Relaxed surfaces of Na4ZnO3 (Cc)

Miller indices refer to the conventional cell with roughly a = 10.9 Å, b = 5.8 Å, c = 8.0 Å, beta = 112.9°. A slab's termination, or an adsorbate's site, needn't be the most stable one. Unless it was free, the lattice is the bulk crystal's, which may come from another functional.

A (001) slab (16 Na, 12 O and 4 Zn atoms), relaxed in r2SCAN with the first 13 atoms held:
32
Lattice="5.7686 0 0 -2.8843 5.5154 0 0 0 28.8253" pbc="T T F"
Na 1.954 1.709 11.789
Zn 0.851 4.26 12.67
O 2.617 3.617 13.039
O 2.941 0.31 13.322
Na 4.516 2.048 13.353
Na -1.991 5.188 14.039
Na 1.97 2.315 14.786
O -0.002 1.332 15.259
Na 3.815 0.108 15.477
Zn -0.851 2.659 16.358
O 3.152 2.016 16.727
Na 1.253 0.447 17.041
O -0.057 4.224 17.01
Na 4.4 0.369 7.874
O -0.122 4.472 8.04
Na 3.704 3.465 8.161
Zn 1.881 0.34 8.997
O 3.006 5.263 9.403
O 2.877 1.855 9.519
Na 1.123 3.452 9.589
Na 4.752 1.184 10.59
Na -1.97 3.94 11.103
O -0.009 2.903 11.6
Na 1.912 3.44 17.916
Na 3.898 0.726 18.433
Na -0.948 4.081 19.13
O 2.832 5.104 19.116
Zn 0.871 0.997 20.085
O 2.676 0.544 20.294
O 0.06 2.615 20.466
Na 1.256 4.461 20.734
Na 3.845 2.119 21.209

A (010) slab (32 Na, 24 O and 8 Zn atoms), relaxed in r2SCAN:
64
Lattice="8.0411 0 0 -3.6482 10.1184 0 0 0 25.9782" pbc="T T F"
Na 2.02 5.125 7.742
Na -0.341 6.736 7.823
Na 7.246 2.078 7.916
Na 3.665 2.185 8.002
O 0.044 4.401 8.406
Zn -2.309 9.331 8.451
O -2.288 7.588 8.629
O 5.324 0.908 8.687
O 1.342 0.957 8.705
O 3.847 4.316 8.769
O 1.581 7.469 8.767
Na 6.087 4.861 9.283
Na 3.689 6.722 9.284
Zn 1.798 9.243 9.303
Na 0.909 2.902 9.841
Na 3.128 0.643 10.325
Na 0.912 5.867 10.262
Zn 3.489 4.095 10.593
Na -0.056 0.178 10.739
Na 5.589 1.795 10.756
Na -1.603 7.612 10.788
O 2.193 9.625 11.257
O 3.043 5.756 11.422
O -1.115 5.577 11.468
O 3.408 2.534 11.635
O -0.401 2.27 11.67
O -1.714 9.529 11.874
Zn -0.549 3.999 12.348
Na 2.584 7.713 12.273
Na 1.575 1.581 12.621
Na 4.957 5.737 12.738
Na 0.479 9.663 12.754
Na 6.781 0.678 13.24
Na 2.303 4.604 13.224
Na -0.249 6.641 13.357
Zn -2.373 9.058 13.63
Na 4.408 2.654 13.705
O 0.11 4.47 14.104
O -2.225 7.33 14.309
O 1.584 7.593 14.343
O 0.709 0.518 14.51
O 4.867 0.697 14.556
O 4.017 4.566 14.721
Na 0.221 2.553 15.19
Na -1.88 5.238 15.239
Na 3.765 6.854 15.222
Zn 1.665 9.154 15.385
Na 2.736 0.808 15.716
Na 1.304 5.702 15.653
Na -0.916 7.962 16.137
Na 5.513 1.663 16.694
Zn 3.623 4.184 16.675
Na 4.263 9.92 16.695
O 3.406 2.41 17.211
O 2.023 9.375 17.209
O -0.464 2.529 17.349
O -0.482 6.016 17.273
O 3.5 5.967 17.292
Zn -0.485 4.271 17.527
O -1.78 9.46 17.572
Na 1.84 7.244 17.977
Na 5.422 7.137 18.062
Na 3.845 0.066 18.237
Na 1.483 1.677 18.155

A (10-1) slab (48 Na, 36 O and 12 Zn atoms), relaxed in r2SCAN with the first 36 atoms held:
96
Lattice="10.756 0 0 0 11.5373 0 0 0 26.1667" pbc="T T F"
Na 3.881 4.137 11.192
Na 9.259 4.516 11.192
Na 3.881 9.906 11.192
Na 9.259 10.285 11.192
Na 5.201 0.93 12.098
Na 10.579 1.954 12.098
Na 5.201 6.699 12.098
Na 10.579 7.723 12.098
O 2.955 0.268 12.497
O 8.333 2.617 12.497
O 2.955 6.036 12.497
O 8.333 8.385 12.497
Na 6.504 3.778 12.846
Na 1.126 4.875 12.846
Na 6.504 9.547 12.846
Na 1.126 10.644 12.846
O 9.838 0.002 13.096
O 4.46 2.882 13.096
O 9.838 5.771 13.096
O 4.46 8.65 13.096
Zn 8.118 0.851 13.207
Zn 2.74 2.033 13.207
Zn 8.118 6.62 13.207
Zn 2.74 7.802 13.207
O 6.532 0.057 13.805
O 1.154 2.828 13.805
O 6.532 5.825 13.805
O 1.154 8.596 13.805
Na 9.446 3.798 14.115
Na 4.068 4.855 14.115
Na 9.446 9.567 14.115
Na 4.068 10.623 14.115
Na 10.623 1.253 14.974
Na 5.245 1.632 14.974
Na 10.623 7.021 14.974
Na 5.245 7.4 14.974
Na 7.586 1.303 7.664
Na 2.204 1.585 7.669
Na 9.302 4.002 8.39
Na 3.515 4.919 8.397
Na 8.885 9.506 8.394
Na 3.918 10.42 8.389
O 7.143 3.192 8.545
O 1.76 11.231 8.55
O 1.399 5.412 8.944
Na 10.463 6.757 9.016
Na 5.081 7.666 9.026
O 6.772 9.012 8.957
O 8.402 0.009 9.235
Na 10.559 0.521 9.209
Na 5.186 2.366 9.208
O 3.028 2.878 9.24
Zn 6.818 4.957 9.279
Zn 1.433 9.464 9.281
Zn 1.259 3.648 9.489
O 8.517 5.757 9.467
O 3.132 8.666 9.467
Zn 6.633 10.78 9.492
O 5.087 0.205 9.893
O 10.474 2.681 9.894
O 5.141 5.561 9.866
O 10.509 8.859 9.862
Na 2.84 0.875 10.307
Na 8.218 2.01 10.312
Na 2.546 6.736 10.365
Na 7.931 7.687 10.358
Na 1.29 3.912 15.926
Na 6.666 4.744 15.925
Na 2.477 0.982 15.978
Na 7.853 7.668 15.971
Na 1.178 9.325 15.99
Na 6.557 10.862 15.991
O 9.764 3.081 16.311
O 4.386 5.571 16.314
O 9.602 8.972 16.348
O 4.229 11.221 16.343
O 5.821 2.843 16.733
O 0.444 5.811 16.737
O 0.637 0.026 16.75
O 6.016 8.628 16.751
Zn 4.153 3.802 16.917
Zn 9.532 4.852 16.915
Zn 4.297 9.367 16.977
Zn 9.674 10.827 16.978
Na 7.889 2.111 17.179
Na 2.512 6.545 17.179
O 2.713 2.676 17.356
O 8.091 5.977 17.355
O 2.687 8.716 17.604
O 8.064 11.477 17.604
Na 4.704 1.309 17.841
Na 0.487 2.105 17.778
Na 5.866 6.55 17.778
Na 10.078 7.343 17.842
Na 7.535 9.445 18.138
Na 2.148 10.741 18.146

A (11-1) slab (24 Na, 18 O and 6 Zn atoms), relaxed in r2SCAN with the first 16 atoms held:
48
Lattice="6.2241 0 0 0.7131 8.2199 0 0 0 27.7958" pbc="T T F"
Na 1.71 5.624 11.997
Na 5.094 4.834 12.084
Na 3.976 1.927 12.837
O 3.163 4.07 12.796
O 6.149 6.618 12.948
Na 1.166 2.817 13.081
O 1.749 0.583 13.421
Zn 6.931 8.208 13.69
Na 4.16 7.328 13.895
Zn 2.915 4.56 14.63
O 4.83 0.878 14.663
Na 6.204 5.544 15.081
O 1.346 3.635 15.238
Na 2.56 1.582 15.383
O 3.934 5.776 15.625
Na 5.684 2.552 15.799
Na 1.402 2.798 7.626
Na 4.613 3.901 7.655
O 5.7 1.9 8.133
Na 0.778 7.844 8.182
O 2.649 4.331 8.488
Na 3.813 0.556 8.555
O 5.122 6.524 8.733
Zn 3.336 6.04 9.054
Na 0.642 5.151 9.341
O 1.931 6.977 9.93
Zn 5.544 2.31 10.043
O 4.011 1.345 10.632
Na 2.675 3.289 10.574
Na 5.915 7.55 10.862
O 0.378 3.533 10.962
Na 2.083 0.317 11.232
Na 5.391 7.989 16.621
Na 2.554 7.085 17.099
O 6.704 6.275 17.199
Na 1.326 4.129 17.4
O 2.948 0.834 17.552
Na 4.78 5.047 17.631
O 5.476 2.805 18.052
Zn 3.657 2.426 18.373
Na 1.042 1.329 18.773
Zn 6.705 6.577 19.117
O 2.291 3.366 19.297
O 2.042 7.32 19.633
Na 4.107 7.907 19.615
O 5.139 5.856 19.766
Na 6.255 3.827 19.934
Na 3.051 5.278 20.23

A (11-2) slab (32 Na, 24 O and 8 Zn atoms), relaxed in r2SCAN with the first 24 atoms held:
64
Lattice="6.2241 0 0 -1.9601 11.4362 0 0 0 28.0782" pbc="T T F"
Zn 0.242 10.346 12.19
Na 3.531 11.428 12.209
O 3.22 0.423 12.614
Na 4.548 2.735 12.649
O -0.924 6.218 12.679
Na 1.707 2.046 13.045
O 2.762 4.027 13.121
O -1.328 9.742 13.119
Zn 3.545 5.781 13.163
Na 0.773 5.056 13.704
O 2.157 6.987 13.698
O -0.223 1.631 14.004
Na -0.114 7.92 14.074
Na 3.011 8.975 14.067
Na 4.003 0.598 14.767
Na -1.371 11.121 14.901
Zn -0.471 2.817 15.487
Na 2.818 3.899 15.506
O 0.547 4.329 15.911
Na 1.874 6.641 15.946
O 2.627 10.124 15.976
Na -0.966 5.953 16.342
O 4.183 2.212 16.416
O 0.089 7.934 16.418
Na 2.028 3.997 8.256
Na -0.562 6.519 8.465
O 4.083 4.895 8.759
Na 4.463 2.773 9.174
Zn 3 6.391 9.247
Na -0.981 9.857 9.24
O 4.05 7.933 9.308
O 2.291 2.059 9.381
Na 2.51 9.479 9.452
O 1.256 5.805 9.644
O 3.718 11.405 9.826
Zn 0.618 1.437 9.929
Na 3.491 0.467 10.336
Na -0.745 4.983 10.666
O 0.671 9.35 10.658
O -0.216 2.832 10.95
Na 1.906 3.881 10.895
Na 4.756 8.145 11.44
Na 1.209 7.236 11.466
Zn 0.888 9.685 16.494
Na 4.324 8.981 16.95
O -0.495 10.894 17.075
Na 5.269 0.364 17.384
Na 2.274 1.489 17.404
O 3.375 5.587 17.419
Na 4.483 3.698 18.04
Na 1.418 4.493 18.045
Na 0.04 7.533 18.686
Zn 3.126 6.841 18.854
O 4.209 8.337 19.211
Na -1.027 10.53 19.185
O 1.784 2.574 19.416
O 5.395 0.366 19.771
O 1.56 6.194 19.763
Zn 0.041 2.08 19.891
Na 2.803 9.702 20.166
Na 3.608 1.619 20.311
O 4.949 3.457 20.26
Na 2.877 4.358 20.383
Na -0.079 5.189 20.785

A (31-4) slab (48 Na, 36 O and 12 Zn atoms), relaxed in r2SCAN with the first 32 atoms held:
96
Lattice="10.2613 0 0 -0.6567 12.1876 0 0 0 25.1193" pbc="T T F"
Na 4.411 7.077 11.236
Zn -0.464 11.946 11.163
Na 1.836 9.502 11.28
Na 8.556 2.426 11.471
Na 6.389 4.807 11.474
O 8.692 4.661 11.638
O 8.368 10.752 11.637
O 0.364 1.543 11.701
Zn 8.69 6.58 11.717
O 6.856 7.127 11.669
O -0.06 7.685 11.738
O 6.732 1.262 11.843
Na 0.623 4.191 11.874
Na 2.626 2.055 12.051
Na 6.721 9.284 12.052
Na 4.491 11.697 12.08
Zn 5.589 2.226 13.04
Na -0.454 9.545 13.112
Na 7.233 11.971 13.156
Na 3.692 4.894 13.347
Na 1.524 7.275 13.351
O 4.16 1.033 13.513
O 3.828 7.129 13.515
O 1.991 9.595 13.545
O 5.761 4.011 13.578
Zn 3.826 9.049 13.593
O 5.337 10.154 13.614
O 1.868 3.731 13.72
Na 6.02 6.659 13.751
Na 8.023 4.523 13.927
Na 1.856 11.753 13.929
Na 0.284 1.977 13.956
Na 7.908 3.811 7.01
Na 0.629 4.423 7.535
Na 7.301 9.647 7.537
O 8.926 5.666 7.571
Zn 9.274 7.359 7.625
Na 5.331 12.183 7.705
O 6.576 2.191 7.856
O 9.576 9.056 7.852
Zn 8.346 1.399 8.01
O 9.68 2.669 8.036
Na 9.606 11.346 8.112
O 7.487 11.749 8.055
Na 4.908 3.446 8.205
Na 4.031 6.955 8.328
O 5.666 8.466 8.327
Na 1.458 9.472 8.476
Zn 4.458 9.547 9.274
Na 6.622 6.775 9.39
Na 9.291 4.497 9.5
Na 1.051 2.275 9.555
Na 3.146 0.143 9.697
O 1.345 4.699 9.685
O 4.755 5.264 9.663
O 2.945 8.352 9.683
O 4.494 11.368 9.706
O 3.404 2.372 9.761
Zn 3.153 4.275 9.892
O 0.694 11.063 9.893
Na 5.571 1.641 10
Na 1.337 6.833 10.21
Na 9.29 9.26 10.238
Na 6.809 11.708 10.242
Zn 0.702 4.693 14.965
Na 4.907 11.966 14.991
Na 3.105 2.265 15.073
Na 6.925 9.749 15.225
O 0.885 6.504 15.322
Na 9.092 7.293 15.254
O 9.222 9.571 15.311
O 7.44 12.067 15.416
O 1.169 0.423 15.504
O 9.552 3.51 15.492
Zn 9.271 11.499 15.469
O 7.168 6.301 15.679
Na 3.07 6.836 15.709
Na 1.158 9.083 15.678
Na 5.536 4.611 15.826
Na 7.905 2.001 16.01
Na 1.053 2.3 16.849
Zn 6.05 7.327 16.94
Na 8.072 4.604 16.96
Na 2.145 11.711 17.224
O 4.431 12.072 17.155
Zn 4.994 1.744 17.314
O 3.253 2.567 17.282
O 6.361 3.081 17.263
O 4.494 6.325 17.342
O 6.506 9.112 17.378
Na 6.532 11.485 17.444
Na 8.741 9.117 17.477
O 2.189 9.37 17.557
Na 4.323 9.874 17.586
Na 4.436 4.25 18.206
Na 2.837 7.489 18.389

A (310) slab (32 Na, 24 O and 8 Zn atoms), relaxed in r2SCAN with the first 26 atoms held:
64
Lattice="8.0411 0 0 2.1964 10.0234 0 0 0 25.8876" pbc="T T F"
Na 6.861 1.813 10.903
O 8.144 9.534 11.078
Na 4.049 0.782 11.244
O 4.124 9.996 11.348
O 0.853 2.841 11.621
O 4.874 2.845 11.624
O 3.504 6.147 11.575
O 7.525 6.245 11.632
Na 5.562 5.052 11.715
Na 2.841 3.976 12.167
Na 4.416 8.065 12.35
Zn 1.333 1.273 12.622
Na 1.541 6.659 12.654
Na 8.069 4.184 13.233
Na 8.436 9.608 13.253
Zn 5.353 2.742 13.481
Na 6.861 6.793 13.814
O 5.948 4.49 13.99
Na 4.049 5.762 14.156
O 1.927 4.952 14.26
O 1.308 1.103 14.486
O 5.328 1.201 14.543
O 4.874 7.825 14.536
O 8.894 7.821 14.533
Na 3.365 0.009 14.627
Na 2.841 8.956 15.079
Na 2.747 3.699 7.619
Na 1.168 0.02 7.665
O 8.507 4.605 8.019
Na 9.203 6.937 7.985
Zn 7.856 2.982 8.133
Na 6.28 5.872 8.103
Na 5.448 0.073 8.49
O 3.257 1.237 8.487
O 7.474 1.337 8.606
O 4.319 4.923 8.632
O 7.202 7.832 8.69
O 3.117 7.95 8.707
Na 5.193 8.92 9.191
Na 4.589 2.907 9.394
Zn 3.626 6.348 9.652
Na 1.64 1.651 9.898
Na 8.634 4.793 10.343
Na 2.222 9.142 10.345
Zn 7.586 7.779 10.545
Na 7.389 1.976 15.124
Na 2.416 2.944 15.315
Zn 9.24 6.157 15.483
Na 6.397 4.742 16.281
Zn 5.277 7.696 16.358
Na 8.336 8.628 16.535
Na 4.751 1.426 16.803
O 6.258 9.097 17.188
O 6.955 2.66 17.345
O 8.696 6.145 17.286
O 2.839 2.589 17.488
O 4.905 6.185 17.467
O 2.383 9.432 17.522
Zn 7.626 1.054 17.645
Na 2.369 0.401 17.846
Na 0.97 3.862 17.78
Na 2.739 7.173 17.876
Na 4.234 4.148 18.081
Na 6.864 7.055 18.362
